Relaxed structures from a DFT study of the aqueous cleavage of the Ga-P bond of Ga(OH)2(H2O)-PH2 (a cluster model of GaP) by HF; 1 further explicit water

They can include metastable forms and fragments. Learned potentials proposed many of the starting structures.

The reactants' complex (1 F, 1 Ga, 9 H, 4 O and 1 P atoms, singlet), relaxed in B3LYP-D4 in a continuum of water:
16
pbc="F F F"
O 0.882 -0.056 1.538
Ga -0.599 -0.768 0.544
O -0.124 -0.221 -1.319
O -1.874 0.493 0.962
P -0.874 -3.071 0.711
F 1.546 2.151 1.086
O 0.751 2.201 -1.408
H 1.662 -0.633 1.553
H 0.518 -0.8 -1.762
H -2.752 0.234 0.649
H 0.024 2.835 -1.514
H 0.2 -3.35 -0.179
H -1.866 -3.105 -0.307
H 1.061 2.303 -0.469
H 0.218 0.741 -1.404
H 1.228 1.046 1.319

The products' complex (1 F, 1 Ga, 9 H, 4 O and 1 P atoms, singlet), relaxed in B3LYP-D4 in a continuum of water:
16
pbc="F F F"
O 1.514 -0.784 2.073
Ga 1.592 -0.511 0.256
O 0.431 1.066 0.082
O 0.999 -1.869 -0.807
P -1.822 0.393 -2.201
F 3.198 0.177 -0.249
O -0.359 1.148 2.58
H -0.278 0.956 -0.603
H -0.023 1.233 0.97
H 1.24 -1.733 -1.736
H -2.766 1.275 -2.782
H -2.743 -0.637 -1.887
H -1.365 -0.172 -3.417
H 0.234 0.36 2.666
H -1.254 0.817 2.753
H 1.403 -1.719 2.302

An intermediate (1 F, 1 Ga, 9 H, 4 O and 1 P atoms, singlet), relaxed in B3LYP-D4 in a continuum of water:
16
pbc="F F F"
O -1.348 -0.077 -0.56
Ga 0.413 0.675 -1.118
O 1.679 -0.182 -0.06
O 1.021 -0.672 2.48
P 0.628 0.749 -3.435
F 0.199 2.273 -0.24
O -1.602 -0.402 1.978
H -1.594 -0.907 -1.003
H 2.093 -0.932 -0.513
H -1.952 0.402 2.391
H 1.428 0.021 3.021
H -0.77 0.89 -3.653
H 0.612 -0.669 -3.556
H -0.651 -0.465 2.275
H -1.478 -0.215 0.449
H 1.322 -0.489 1.545

An intermediate (1 F, 1 Ga, 9 H, 4 O and 1 P atoms, singlet), relaxed in B3LYP-D4 in a continuum of water:
16
pbc="F F F"
O 0.974 -1.889 -0.333
Ga 0.619 -0.754 1.07
O -1.197 -0.785 1.375
O -0.128 -0.314 -2.402
P 1.293 1.494 0.469
F 1.589 -1.137 2.569
O -2.297 0.485 -0.778
H 1.927 -2.003 -0.472
H -1.436 -0.335 2.2
H 0.31 2.215 -0.226
H 0.312 -0.924 -1.77
H 2.418 1.564 -0.369
H 1.626 2.332 1.546
H -3.121 0.033 -1.014
H -0.916 -0.004 -1.903
H -1.975 0.023 0.038

A reactant or product on its own (1 F, 3 H and 1 O atoms, singlet), relaxed in B3LYP-D4 in a continuum of water:
5
pbc="F F F"
F 0.039 0.938 1.588
O 0.05 -0.107 -0.667
H 0.039 0.507 0.703
H 0.682 -0.843 -0.728
H -0.81 -0.496 -0.897
